Relaxed point defects in Li2GaInSi2Te2Se6 (P1)

Each is one defect in a periodic cell, named by the atoms that it adds and removes. Nearby atoms may have rearranged, and its site needn't be the most stable one. Unless it was free, the lattice is the bulk crystal's, which may come from another functional.

Si in place of one Li atom (Ga4In4Li7Se24Si9Te8, charge +2, atomic moments summing to 0.6 μB), relaxed in r2SCAN+rVV10:
56
Lattice="0.1897 12.0468 0.0046 12.3677 0.0005 -0.0001 -5.7364 5.9609 -10.1345" pbc="T T T"
Ga -2.483 9.15 -10.125
Li 6.725 11.965 -10.084
Li 0.52 11.956 -10.038
Ga 3.564 9.239 -9.924
Ga -2.221 15.113 -9.923
Se 5.506 16.679 -8.83
Te -4.245 7.557 -8.737
Te 1.977 7.636 -8.663
Se -1.108 10.49 -8.654
Se 5.143 10.554 -8.651
Te 2.256 13.754 -8.654
Te -3.958 13.674 -8.639
Se -0.821 16.6 -8.646
Si 0.342 9.142 -7.497
Si 6.462 9.117 -7.492
Si 0.621 15.255 -7.481
Si 6.915 15.286 -7.495
Se 8.012 10.428 -6.469
Se 1.838 10.529 -6.469
Se -0.824 13.792 -6.493
Se 5.364 13.937 -6.515
Se 1.852 4.577 -6.356
Se 8.09 4.63 -6.365
Se -1.056 7.718 -6.406
Se 5.105 7.658 -6.428
Li 3.346 8.978 -5.102
Li -2.6 15.018 -5.13
Li 3.332 2.984 -5.046
Li 9.617 9.008 -5.007
In 0.526 12.196 -4.979
In 6.674 12.201 -5.037
In 0.392 6.165 -4.892
In 6.585 6.173 -4.869
Te 4.923 10.669 -3.505
Se 8.285 13.641 -3.543
Te -1.345 4.609 -3.41
Te 4.855 4.611 -3.401
Se 1.94 7.654 -3.417
Se 8.128 7.668 -3.422
Te -1.133 10.64 -3.393
Se 2.009 13.68 -3.43
Si 9.597 12.209 -2.37
Si 3.31 6.231 -2.284
Si 9.477 6.224 -2.29
Si 3.409 12.277 -2.336
Se 8.233 10.756 -1.271
Se 4.614 1.591 -1.181
Se 1.898 4.735 -1.244
Se 8.063 4.748 -1.232
Se 4.764 7.625 -1.184
Se 10.932 7.618 -1.197
Se 2.092 10.698 -1.186
Se 10.73 1.665 -1.142
Si 0.205 12.102 -0.209
Li 6.38 11.997 -0.054
Ga 9.584 9.222 0.003

In in place of one Se atom (Ga4In5Li8Se23Si8Te8, charge +1), relaxed in r2SCAN+rVV10:
56
Lattice="0.1897 12.0468 0.0046 12.3677 0.0005 -0.0001 -5.7364 5.9609 -10.1345" pbc="T T T"
Ga -2.471 9.216 -10.061
Li 0.579 11.917 -10.07
Ga 3.664 14.966 -9.979
Ga 3.692 9.28 -9.939
Se -0.338 16.291 -9.127
Te -4.362 7.738 -8.997
Se 5.297 16.485 -8.851
Te 2.03 7.672 -8.737
Te -3.893 13.654 -8.718
Se -1.02 10.544 -8.622
Se 5.201 10.657 -8.63
Li -1.905 6.358 -8.533
Te 2.324 13.343 -8.425
Si 6.815 15.245 -7.682
Si 0.397 9.118 -7.523
Si 6.586 9.21 -7.535
Si 0.747 15.025 -7.503
Se 8.064 4.647 -6.643
Se 5.433 13.788 -6.596
Se 1.907 4.485 -6.467
Se -1.035 7.667 -6.452
Se 5.185 7.772 -6.47
Se 8.145 10.485 -6.467
Se -0.817 13.815 -6.397
Se 1.775 10.384 -6.232
Li -2.794 3.141 -5.282
Li 3.632 14.936 -5.215
In 6.871 12.29 -5.07
In 0.471 6.077 -4.986
In 6.632 6.154 -5.039
Li -2.696 9.024 -5.024
Li 3.574 9.013 -4.957
In 0.473 12.158 -4.813
Se 8.184 14.039 -3.718
Te 4.949 4.512 -3.559
Te -1.315 4.605 -3.49
Se 2.034 7.577 -3.549
Se 8.168 7.633 -3.522
Se 2.325 13.514 -3.505
Te -1.48 10.874 -3.279
Te 5.44 10.674 -3.234
Si 3.397 6.122 -2.446
Si 9.519 6.217 -2.332
Si 9.272 12.628 -2.306
Si 3.625 12.184 -2.199
Se 1.992 4.678 -1.38
Se 8.122 4.76 -1.255
Se 4.835 7.49 -1.321
Se 2.221 10.644 -1.277
Se 10.671 1.748 -1.157
Se 10.893 7.622 -1.201
In 7.777 10.781 -1.071
Se 4.675 1.483 -0.838
Li -0.022 11.799 -0.494
Li 0.156 5.979 -0.086
Ga 3.536 9.044 -0.009

In in place of one Se atom (Ga4In5Li8Se23Si8Te8, charge +3), loosely relaxed in r2SCAN+rVV10:
56
Lattice="0.1897 12.0468 0.0046 12.3677 0.0005 -0.0001 -5.7364 5.9609 -10.1345" pbc="T T T"
Li 0.468 11.886 -10.102
Ga -2.47 9.12 -10.022
Li -5.5 11.85 -9.967
Ga -2.426 15.157 -9.965
Te 1.842 14.39 -9.493
Ga 4.404 14.517 -9.135
Li -0.404 6.664 -9.019
Te -4.183 7.551 -8.801
Se 5.177 10.437 -8.763
Te 2.132 7.611 -8.722
Se 5.332 16.692 -8.679
Se -0.98 10.487 -8.627
Te -4.054 13.778 -8.514
Se -1.186 16.567 -8.425
Si 6.594 9.069 -7.617
Si 0.563 9.181 -7.537
Si 0.473 15.339 -7.503
Si 6.801 15.469 -7.442
Se 5.166 13.946 -6.652
Se 8.06 10.505 -6.623
Se -0.682 13.648 -6.556
Se -0.856 7.698 -6.511
Se 1.845 4.523 -6.445
Se 5.205 7.718 -6.42
Se 2.019 10.56 -6.447
Se 7.994 4.637 -6.166
Li -2.678 9.018 -5.326
In 6.646 12.169 -5.257
Li -2.517 14.957 -5.306
Li 3.412 8.896 -5.091
Li 3.354 3.08 -4.984
In 0.457 6.117 -4.89
In 0.637 12.125 -4.905
In 6.578 6.325 -4.754
Se 8.166 13.692 -3.781
Te -1.262 10.615 -3.526
Te -1.371 4.65 -3.449
Se 1.945 7.636 -3.433
Se 8.341 7.822 -3.379
Te 5.173 10.608 -3.417
Se 2.217 13.58 -3.448
Te 4.933 4.66 -3.302
Si 9.432 12.234 -2.58
Si 3.264 6.206 -2.256
Si 9.599 6.264 -2.154
Si 3.537 12.215 -2.209
In 7.713 10.229 -1.799
Se 10.611 1.517 -1.349
Se 2.114 10.683 -1.315
Se 1.926 4.678 -1.216
Se 8.12 4.817 -1.215
Se 4.727 1.599 -1.114
Se 4.647 7.625 -1.095
Se 11.091 7.575 -0.978
Li 0.148 11.979 -0.321
Ga 9.412 3.166 0.001

In in place of one Se atom (Ga4In5Li8Se23Si8Te8, charge +5), loosely relaxed in r2SCAN+rVV10:
56
Lattice="0.1897 12.0468 0.0046 12.3677 0.0005 -0.0001 -5.7364 5.9609 -10.1345" pbc="T T T"
Ga -2.35 9.175 -10.054
Li 0.477 17.968 -10.119
Ga -2.29 15.055 -9.997
Ga 3.75 8.976 -9.869
Li 6.63 6.026 -9.837
Te -4.663 13.898 -9.41
Ga 3.235 15.806 -9.053
Te -4.076 7.793 -8.68
Se -0.926 10.592 -8.73
Se 5.091 10.595 -8.665
Te 2.017 7.568 -8.566
Se -0.983 16.411 -8.568
Te 2.148 13.537 -8.484
Se 5.204 16.875 -8.283
Si 6.721 9.373 -7.563
Si 0.406 9.186 -7.539
Si 0.353 14.953 -7.431
Si 6.569 15.258 -7.447
Se -1.094 7.748 -6.555
Se 1.665 4.371 -6.469
Se 8.071 4.386 -6.49
Se 8.197 10.787 -6.549
Se 5.378 7.95 -6.405
Se 1.834 10.52 -6.379
Se -1.119 13.601 -6.369
Se 5.3 13.713 -6.438
Li 9.375 8.856 -5.313
Li 3.488 9.084 -5.21
In 6.62 6.112 -5.124
In 0.287 6.156 -5.128
Li 3.446 14.906 -5.112
Li 9.528 2.905 -4.884
In 0.457 12.129 -4.926
In 6.728 12.146 -4.916
Te 4.831 4.661 -3.618
Se 1.991 7.603 -3.629
Te -1.403 10.475 -3.464
Te 4.907 10.664 -3.467
Se 8.221 7.441 -3.413
Se 1.904 13.689 -3.445
Se 8.294 13.504 -3.339
Te -1.045 4.586 -3.203
Si 9.189 5.618 -2.645
Si 3.471 12.406 -2.424
Si 3.403 6.212 -2.33
Si 9.514 12.138 -2.028
In 0.607 9.154 -1.909
Se 4.697 1.691 -1.275
Se 2.061 4.712 -1.306
Se 4.77 7.684 -1.272
Se 8.034 4.438 -1.199
Se 10.828 1.48 -1.065
Se 8.128 10.604 -1.02
Se 2.237 11.007 -0.962
Li 0.002 5.491 -0.229
Li 6.315 6.01 -0.132

In in place of one Se atom (Ga4In5Li8Se23Si8Te8, charge -1), loosely relaxed in r2SCAN+rVV10:
56
Lattice="0.1897 12.0468 0.0046 12.3677 0.0005 -0.0001 -5.7364 5.9609 -10.1345" pbc="T T T"
Ga -2.469 15.134 -10.078
Li 6.545 5.922 -10.027
Li 0.358 5.988 -9.99
Ga -2.427 9.144 -10.038
Ga 3.664 9.094 -9.906
Te -4.415 13.741 -8.959
Te 2.145 13.785 -8.862
Te -4.122 7.697 -8.698
Se -0.925 10.51 -8.719
Se 5.201 10.541 -8.66
Se -1.038 16.509 -8.678
Te 2.071 7.601 -8.475
Se 5.159 16.803 -8.412
Si 0.463 15.116 -7.617
Si 6.689 9.245 -7.493
Si 6.589 15.337 -7.496
Si 0.422 9.173 -7.445
Se -0.979 13.673 -6.565
Se 1.687 4.444 -6.474
Se 5.24 13.803 -6.458
Se 8.033 4.463 -6.428
Se 1.847 10.591 -6.366
Se 8.134 10.631 -6.408
Se -1.013 7.787 -6.349
Se 5.392 7.814 -6.308
Li 3.466 9.02 -5.229
Li 3.31 3.026 -5.098
Li -2.631 14.962 -5.125
Li 9.499 8.96 -5.02
In 6.666 12.239 -4.955
In 0.365 6.064 -4.932
In 0.444 12.243 -4.943
In 6.856 6.194 -4.832
Se 2.146 7.524 -3.677
Te -1.293 4.468 -3.468
Te 5.011 4.6 -3.475
Te 4.894 10.668 -3.505
Te -1.425 10.771 -3.504
Se 2.002 13.707 -3.464
Se 8.164 13.78 -3.502
Se 8.37 7.551 -3.215
Si 3.431 6.184 -2.376
Si 3.363 12.262 -2.337
Si 9.421 12.358 -2.241
Si 9.769 6.12 -1.95
In -0.606 8.282 -1.613
Se 2.038 4.724 -1.283
Se 1.967 10.772 -1.274
Se 4.606 1.585 -1.2
Se 8.141 4.559 -1.206
Se 4.708 7.628 -1.163
Se 8.09 10.921 -1.152
Se 10.741 1.595 -1.107
Li -0.175 5.663 -0.455
Li 6.373 5.954 -0.059
Ga 9.743 9.344 -0.052

In in place of one Se atom (Ga4In5Li8Se23Si8Te8, charge -3), loosely relaxed in r2SCAN+rVV10:
56
Lattice="0.1897 12.0468 0.0046 12.3677 0.0005 -0.0001 -5.7364 5.9609 -10.1345" pbc="T T T"
Li 6.549 11.995 -10.127
Li 6.53 5.905 -9.963
Ga 3.662 9.094 -9.994
Ga -2.588 9.173 -10.004
Ga -2.559 15.158 -10.021
Te 2.073 13.695 -9.016
Se -0.955 10.534 -8.801
Se -0.989 16.544 -8.777
Te 1.979 7.594 -8.686
Se 5.132 10.545 -8.682
Te -4.202 7.69 -8.603
Te -4.271 13.818 -8.58
Se 5.16 16.766 -8.38
Si 0.496 15.103 -7.747
Si 0.406 9.167 -7.57
Si 6.443 9.158 -7.451
Si 6.615 15.455 -7.269
Se 1.762 4.412 -6.639
Se -0.957 13.713 -6.65
Se 5.076 7.709 -6.509
Se -1.006 7.762 -6.486
Se 1.843 10.55 -6.449
Se 5.192 13.811 -6.417
Se 7.932 10.499 -6.309
Se 7.771 4.633 -6.005
Li -2.721 15.028 -5.289
Li 3.459 9.036 -5.196
Li 3.318 3.076 -5.051
In 0.351 5.977 -5.108
Li 9.524 8.869 -5.143
In 0.472 12.274 -5.053
In 6.603 12.26 -4.9
In 6.722 6.896 -4.27
Se 2.069 7.432 -3.783
Te -1.372 10.792 -3.656
Te -1.135 4.254 -3.643
Se 1.995 13.683 -3.5
Se 8.217 13.739 -3.508
Te 4.887 4.607 -3.365
Te 4.895 10.646 -3.397
Se 9.394 7.659 -2.985
Si 3.25 6.091 -2.339
Si 3.298 12.242 -2.307
Si 9.502 12.305 -2.284
Si 10.292 5.898 -1.858
In -0.43 8.303 -1.716
Se 8.322 4.624 -1.353
Se 1.867 10.742 -1.288
Se 4.475 1.601 -1.155
Se 4.512 7.597 -1.15
Se 8.253 10.828 -1.164
Se 10.793 1.574 -1.138
Se 1.798 4.765 -1.147
Li 6.327 5.877 -0.332
Li 6.297 11.999 -0.106
Ga 9.931 9.166 -0.001

In in place of one Se atom (Ga4In5Li8Se23Si8Te8, charge +2, atomic moments summing to 0.6 μB), relaxed in r2SCAN+rVV10:
56
Lattice="0.1897 12.0468 0.0046 12.3677 0.0005 -0.0001 -5.7364 5.9609 -10.1345" pbc="T T T"
Ga -2.484 9.211 -10.061
Li 0.523 11.873 -10.12
Ga 3.68 9.297 -9.94
Ga 3.808 14.961 -9.92
Se -0.345 16.302 -9.125
Te -4.363 7.726 -8.984
Te 2.035 7.659 -8.759
Se 5.32 16.53 -8.81
Te -3.894 13.66 -8.718
Se -1.039 10.54 -8.619
Se 5.199 10.656 -8.638
Li -1.905 6.366 -8.528
Te 2.28 13.377 -8.542
Si 6.834 15.242 -7.651
Si 0.397 9.118 -7.547
Si 6.581 9.207 -7.538
Si 0.747 15.046 -7.492
Se 8.068 4.64 -6.591
Se 5.427 13.794 -6.587
Se 1.927 4.48 -6.467
Se 5.176 7.779 -6.469
Se 8.148 10.493 -6.491
Se -1.005 7.662 -6.447
Se -0.82 13.816 -6.415
Se 1.788 10.426 -6.291
Li -2.798 3.118 -5.236
Li 3.636 14.941 -5.182
Li -2.719 9.001 -5.064
In 6.852 12.254 -5.086
In 0.484 6.064 -4.976
In 6.615 6.171 -5.02
Li 3.554 9.021 -4.98
In 0.489 12.168 -4.834
Se 2.03 7.58 -3.552
Se 8.16 13.968 -3.646
Te 4.954 4.511 -3.544
Te -1.313 4.607 -3.466
Se 8.157 7.66 -3.51
Se 2.293 13.533 -3.491
Te -1.441 10.822 -3.298
Te 5.41 10.679 -3.238
Si 3.39 6.122 -2.45
Si 9.404 12.605 -2.351
Si 9.507 6.233 -2.343
Si 3.603 12.192 -2.204
Se 1.988 4.68 -1.377
Se 8.124 4.765 -1.266
Se 4.829 7.497 -1.331
Se 2.21 10.633 -1.297
Se 10.917 7.642 -1.231
Se 10.692 1.73 -1.128
In 7.634 10.808 -0.977
Se 4.664 1.484 -0.85
Li 0.034 11.8 -0.473
Li 0.165 5.971 -0.087
Ga 3.522 9.041 -0.031

In in place of one Se atom (Ga4In5Li8Se23Si8Te8, charge +4, atomic moments summing to 0.6 μB), loosely relaxed in r2SCAN+rVV10:
56
Lattice="0.1897 12.0468 0.0046 12.3677 0.0005 -0.0001 -5.7364 5.9609 -10.1345" pbc="T T T"
Li 6.665 6.043 -9.974
Ga -2.408 9.177 -10.046
Ga -2.307 15.1 -9.979
Ga 3.771 8.988 -9.949
Ga 3.317 15.813 -9.093
Te -4.329 13.691 -8.994
Te 2.003 7.605 -8.659
Te -4.095 7.771 -8.658
Se -0.95 10.593 -8.744
Se 5.125 10.591 -8.738
Se -0.916 16.468 -8.612
Te 2.171 13.578 -8.531
Se 5.367 16.77 -8.401
Si 0.413 9.201 -7.571
Si 6.669 9.334 -7.561
Si 0.404 15.019 -7.452
Si 6.693 15.197 -7.396
Se -1.033 7.737 -6.556
Se 1.753 4.391 -6.473
Se 5.264 7.899 -6.479
Se 8.112 10.709 -6.464
Se 8.088 4.427 -6.378
Se 1.838 10.544 -6.42
Se -1.07 13.687 -6.368
Se 5.285 13.757 -6.388
Li 9.439 8.868 -5.311
Li 3.479 9.118 -5.189
In 6.541 6.136 -5.115
In 0.431 6.214 -5.13
Li 3.455 14.921 -5.019
In 0.433 12.113 -4.933
In 6.665 12.154 -4.876
Li 9.529 2.901 -4.834
Se 2.048 7.64 -3.603
Te 4.868 4.621 -3.533
Se 8.196 7.497 -3.466
Te -1.441 10.533 -3.523
Te 4.893 10.632 -3.409
Se 1.889 13.634 -3.422
Se 8.199 13.557 -3.315
Te -1.023 4.661 -3.211
Si 9.195 5.683 -2.716
Si 3.377 12.298 -2.351
Si 3.396 6.215 -2.336
Si 9.52 12.161 -2.124
In 0.259 8.837 -1.704
Se 4.601 1.642 -1.25
Se 2.018 4.747 -1.284
Se 10.838 1.507 -1.157
Se 8.077 4.5 -1.239
Se 4.749 7.678 -1.239
Se 8.178 10.618 -1.042
Se 2.079 10.842 -1.027
Li -0.092 5.692 -0.358
Li 6.298 6.004 -0.144
Li 6.248 12.007 -0.057

In in place of one Te atom (Ga4In5Li8Se24Si8Te7, charge +1), relaxed in r2SCAN+rVV10:
56
Lattice="0.1897 12.0468 0.0046 12.3677 0.0005 -0.0001 -5.7364 5.9609 -10.1345" pbc="T T T"
Ga -2.194 9.135 -10.101
Li -5.608 11.883 -10.122
Ga 3.679 9.086 -10.018
Ga 3.782 15.127 -10.014
Ga -2.327 15.23 -9.853
In -3.92 7.61 -8.822
Se 5.299 16.584 -8.787
Te 2.012 7.636 -8.651
Se 5.276 10.349 -8.723
Se -0.891 10.641 -8.729
Te 2.172 13.643 -8.633
Te -4.033 13.712 -8.634
Se -0.767 16.577 -8.605
Si 6.726 15.291 -7.554
Si 6.5 8.86 -7.477
Si 0.43 9.229 -7.537
Si 0.632 15.203 -7.435
Se 7.993 4.741 -6.561
Se -1.072 7.805 -6.51
Se 1.859 4.566 -6.351
Se 7.964 10.295 -6.413
Se 1.902 10.52 -6.371
Se -0.831 13.808 -6.385
Se 5.344 13.885 -6.412
Se 4.999 7.619 -6.335
Li -2.716 15.091 -5.201
Li 3.365 3.025 -5.001
In 0.334 6.179 -4.97
Li 3.302 8.945 -4.998
Li 9.609 8.975 -4.978
In 6.633 12.086 -5.011
In 6.577 6.18 -4.889
In 0.574 12.211 -4.909
Se 8.251 13.572 -3.606
Te -1.349 4.581 -3.478
Te 4.845 4.712 -3.358
Se 8.149 7.611 -3.407
Se 1.802 7.677 -3.394
Te -1.157 10.621 -3.411
Te 4.827 10.648 -3.422
Se 2.058 13.731 -3.395
Si 9.495 6.157 -2.276
Si 3.239 6.299 -2.271
Si 9.572 12.22 -2.34
Si 3.53 12.431 -2.25
Se 4.929 1.744 -1.379
Se 8.217 10.698 -1.283
Se 10.773 1.557 -1.186
Se 2.018 4.702 -1.18
Se 8.113 4.655 -1.236
Se 4.628 7.776 -1.189
Se 10.879 7.553 -1.116
Li -0.232 11.284 -0.826
Se 2.252 11.366 -0.585
Li 6.302 6.092 -0.138
Li 6.407 12.016 -0.067

In in place of one Te atom (Ga4In5Li8Se24Si8Te7, charge +3), loosely relaxed in r2SCAN+rVV10:
56
Lattice="0.1897 12.0468 0.0046 12.3677 0.0005 -0.0001 -5.7364 5.9609 -10.1345" pbc="T T T"
Li -5.554 12.014 -10.111
Ga -2.528 9.171 -10.04
Ga 4.047 9.397 -9.99
Ga -2.617 15.231 -9.899
Ga 3.887 15.218 -9.923
Li 6.532 6.114 -9.83
Te 2.308 7.636 -9.019
Se -0.887 10.537 -8.86
Te 1.969 13.69 -8.844
Se -0.985 16.657 -8.784
Te -4.104 7.806 -8.475
Se 5.296 10.768 -8.514
Te -4.12 13.688 -8.484
Se 5.228 16.595 -8.488
Si 0.456 9.061 -7.816
Si 0.376 15.258 -7.627
Si 6.664 9.365 -7.333
Si 6.626 15.2 -7.312
Se -0.865 7.625 -6.702
Se 1.801 4.433 -6.563
Se 2.025 10.16 -6.564
Se -0.907 13.705 -6.547
Se 5.258 7.796 -6.429
Se 7.95 4.463 -6.231
Se 5.165 13.819 -6.234
Se 8.059 10.705 -6.128
In 1.346 12.549 -6.032
Li -2.945 8.614 -5.659
In 0.469 6.071 -5.107
Li 3.546 8.873 -5
In 6.63 6.234 -4.85
Li 9.672 14.881 -4.854
Li 3.315 3.134 -4.838
In 6.572 12.281 -4.67
Se 1.857 13.519 -3.675
Se 1.944 7.581 -3.578
Te -1.253 4.667 -3.499
Se 8.302 7.751 -3.52
Te 4.839 10.594 -3.316
Te 4.943 4.731 -3.23
In -0.201 9.775 -3.236
Se 7.731 1.868 -3.146
Si 9.652 6.333 -2.365
Si 3.202 12.223 -2.339
Si 3.223 6.231 -2.218
Se 8.5 10.648 -1.523
Si 8.693 0.826 -1.369
Se 1.843 4.668 -1.275
Se 4.423 1.53 -1.188
Se 10.809 1.653 -1.201
Se 8.362 4.88 -1.177
Se 11.027 7.752 -1.138
Se 1.769 10.839 -1.132
Se 4.476 7.712 -1.049
Li 6.04 11.263 -0.761
Li 6.175 5.91 -0.431

In in place of one Te atom (Ga4In5Li8Se24Si8Te7, charge +5), relaxed in r2SCAN+rVV10:
56
Lattice="0.1897 12.0468 0.0046 12.3677 0.0005 -0.0001 -5.7364 5.9609 -10.1345" pbc="T T T"
Ga 3.569 9.091 -10.022
Li 6.768 11.918 -9.973
Ga -2.345 14.915 -10.024
Ga 3.896 15.109 -9.896
Se -0.479 16.273 -9.071
Se -0.965 10.792 -8.901
Te 1.911 7.596 -8.702
Se 5.374 16.609 -8.672
Se 4.965 10.599 -8.613
Te -3.933 13.604 -8.491
Te 2.341 13.592 -8.464
In -2.467 6.047 -8.438
Si 0.302 9.253 -7.768
Si 6.843 15.294 -7.561
Si 0.723 15.147 -7.394
Si 6.056 9.444 -7.094
Se -1.295 7.81 -6.666
Se 8.178 4.751 -6.512
Se 5.149 7.523 -6.532
Se 1.812 4.665 -6.402
Se 1.694 10.451 -6.45
Se -0.858 13.879 -6.401
Se 7.884 10.432 -6.349
Se 5.47 13.987 -6.319
Li 3.337 8.969 -5.201
Li 3.359 14.91 -5.165
Li 9.476 2.965 -5.026
In 0.214 6.206 -5.03
Li 9.501 9.028 -4.88
In 0.489 12.21 -4.943
In 6.711 6.218 -4.795
In 6.643 12.259 -4.797
Se 1.741 7.813 -3.633
Te 4.69 4.635 -3.494
Te -1.375 4.641 -3.446
Te -1.123 10.642 -3.355
Te 4.84 10.698 -3.332
Se 8.234 13.641 -3.332
Se 1.957 13.692 -3.346
Se 8.097 7.7 -3.246
Si 3.036 6.347 -2.514
Si 9.514 6.218 -2.198
Si 9.652 12.236 -2.22
Si 3.293 12.301 -2.199
Se 1.829 4.756 -1.418
Se 4.593 7.624 -1.433
Se 8.074 4.721 -1.232
Se 8.349 10.647 -1.204
Se 10.816 1.662 -1.103
Se 10.956 7.576 -1.07
Ga 4.007 3.926 -0.843
Li 12.082 11.441 -0.674
Se 4.247 1.54 -0.634
Se 2.154 11.001 -0.582
Li 6.571 12.188 -0.515
Li 6.439 6.282 -0.074

In in place of one Te atom (Ga4In5Li8Se24Si8Te7, charge -1), relaxed in r2SCAN+rVV10:
56
Lattice="0.1897 12.0468 0.0046 12.3677 0.0005 -0.0001 -5.7364 5.9609 -10.1345" pbc="T T T"
Li 6.645 6.017 -10.067
Ga -2.384 9.22 -9.953
Ga -2.395 15.152 -10.002
Ga 3.685 15.226 -9.966
Li 0.366 6.01 -9.843
Te 2.135 7.817 -8.816
Se 5.271 10.657 -8.766
Te -4.05 13.639 -8.676
Se 5.309 16.544 -8.677
Te -4.082 7.747 -8.577
Se -0.921 10.633 -8.629
Te 2.155 13.615 -8.624
Se -0.925 16.461 -8.595
Si 0.616 9.303 -7.533
Si 6.614 9.303 -7.516
Si 6.714 15.179 -7.511
Si 0.509 15.097 -7.418
Se -0.768 7.684 -6.67
Se 1.847 4.501 -6.496
Se 5.179 7.835 -6.503
Se 7.957 4.498 -6.39
Se 1.98 10.64 -6.362
Se 5.314 13.756 -6.418
Se 8.065 10.592 -6.324
Se -0.771 13.717 -6.202
Li -3.024 8.416 -5.791
Li 3.46 9.078 -5.072
Li 3.455 14.939 -5.146
Li -2.649 14.966 -5.063
In 6.483 6.138 -4.983
In 0.513 6.159 -5.026
In 6.706 12.255 -4.812
In 0.393 11.861 -4.471
In -1.819 10.115 -3.848
Se 8.103 7.685 -3.664
Te 4.791 4.57 -3.479
Te -1.304 4.729 -3.506
Se 1.984 7.644 -3.482
Te 4.984 10.673 -3.351
Se 2.128 13.664 -3.439
Se 8.297 13.655 -3.375
Si 9.504 6.362 -2.434
Si 3.313 6.212 -2.302
Si 9.635 12.09 -2.259
Si 3.435 12.304 -2.233
Se 8.215 4.858 -1.3
Se 10.84 7.902 -1.342
Se 10.861 1.607 -1.25
Se 1.964 4.741 -1.182
Se 4.706 7.634 -1.189
Se 2.034 10.793 -1.175
Se 4.656 1.612 -1.044
Se 8.098 10.888 -0.962
Li 0.063 6.162 -0.193
Li 6.306 6.017 -0.054
Ga 9.594 3.26 -0.016

In in place of one Te atom (Ga4In5Li8Se24Si8Te7, charge +2, atomic moments summing to 0.5 μB), relaxed in r2SCAN+rVV10:
56
Lattice="0.1897 12.0468 0.0046 12.3677 0.0005 -0.0001 -5.7364 5.9609 -10.1345" pbc="T T T"
Ga -2.22 9.226 -10.112
Li -5.584 11.966 -10.113
Ga 3.67 9.075 -10.043
Ga 3.773 15.129 -10.039
Ga -2.306 15.189 -9.874
Se 5.3 10.374 -8.785
Se 5.281 16.608 -8.812
Te 2.002 7.635 -8.659
Se -0.967 10.638 -8.651
In -3.775 7.289 -8.603
Te 2.183 13.64 -8.639
Te -4.015 13.726 -8.597
Se -0.768 16.554 -8.621
Si 6.73 15.34 -7.598
Si 0.412 9.201 -7.526
Si 6.509 9.006 -7.447
Si 0.638 15.191 -7.439
Se 8.013 4.859 -6.638
Se -1.092 7.77 -6.502
Se 1.867 4.568 -6.378
Se 5.053 7.636 -6.414
Se 7.997 10.372 -6.404
Se 1.887 10.504 -6.382
Se -0.829 13.806 -6.387
Se 5.368 13.956 -6.407
Li -2.715 15.113 -5.242
Li 3.336 3.023 -5.011
In 0.337 6.134 -4.963
Li 3.323 8.951 -5.01
Li 9.614 8.978 -4.971
In 6.626 12.152 -4.989
In 6.577 6.217 -4.87
In 0.568 12.203 -4.917
Se 8.239 13.621 -3.581
Te -1.369 4.568 -3.474
Te 4.865 4.674 -3.381
Se 1.833 7.631 -3.408
Se 8.146 7.636 -3.395
Te -1.17 10.633 -3.428
Te 4.851 10.669 -3.409
Se 2.039 13.725 -3.393
Si 9.495 6.167 -2.277
Si 3.261 6.254 -2.279
Si 9.566 12.234 -2.349
Si 3.48 12.408 -2.25
Se 4.841 1.702 -1.251
Se 8.211 10.7 -1.308
Se 10.774 1.558 -1.193
Se 1.961 4.669 -1.203
Se 8.11 4.67 -1.229
Se 4.647 7.727 -1.195
Se 10.887 7.573 -1.139
Li -0.256 11.27 -0.844
Se 2.232 11.281 -0.616
Li 6.295 6.073 -0.092
Li 6.425 11.961 -0.05

In in place of one Te atom (Ga4In5Li8Se24Si8Te7, charge +4, atomic moments summing to 0.6 μB), relaxed in r2SCAN+rVV10:
56
Lattice="0.1897 12.0468 0.0046 12.3677 0.0005 -0.0001 -5.7364 5.9609 -10.1345" pbc="T T T"
Ga 3.595 9.083 -10.02
Li 6.784 11.954 -9.957
Ga -2.327 14.989 -10.032
Ga 3.884 15.135 -9.912
Se -0.598 16.404 -8.998
Se -0.94 10.757 -8.884
Te 1.948 7.609 -8.682
Se 5.028 10.561 -8.626
Se 5.364 16.596 -8.649
In -2.776 6.241 -8.467
Te -3.935 13.648 -8.522
Te 2.271 13.656 -8.517
Si 0.362 9.269 -7.701
Si 6.788 15.243 -7.506
Si 0.652 15.206 -7.434
Si 6.102 9.414 -7.087
Se -1.177 7.897 -6.58
Se 5.165 7.519 -6.491
Se 1.796 10.53 -6.473
Se 1.798 4.656 -6.401
Se 7.931 10.413 -6.362
Se 5.381 13.83 -6.414
Se -0.868 13.869 -6.422
Se 8.058 4.593 -6.341
Li 3.347 8.986 -5.178
Li 3.386 14.915 -5.194
Li 9.515 2.935 -4.986
In 0.248 6.248 -5.036
In 0.513 12.223 -4.97
Li 9.537 9.005 -4.889
In 6.662 12.25 -4.829
In 6.694 6.167 -4.737
Se 1.781 7.808 -3.596
Te 4.673 4.619 -3.456
Te -1.347 4.668 -3.458
Te -1.156 10.677 -3.402
Te 4.893 10.672 -3.374
Se 1.995 13.693 -3.392
Se 8.209 13.662 -3.34
Se 8.106 7.69 -3.249
Si 3.056 6.345 -2.458
Si 3.308 12.256 -2.265
Si 9.531 6.223 -2.198
Si 9.638 12.256 -2.242
Se 1.837 4.758 -1.358
Se 4.618 7.611 -1.38
Se 8.099 4.723 -1.221
Se 8.339 10.669 -1.22
Se 10.824 1.659 -1.125
Se 10.961 7.592 -1.065
Ga 4.002 3.869 -0.808
Se 2.103 10.875 -0.844
Se 4.271 1.499 -0.71
Li 12.068 11.419 -0.671
Li 6.571 12.181 -0.448
Li 6.427 6.248 -0.071
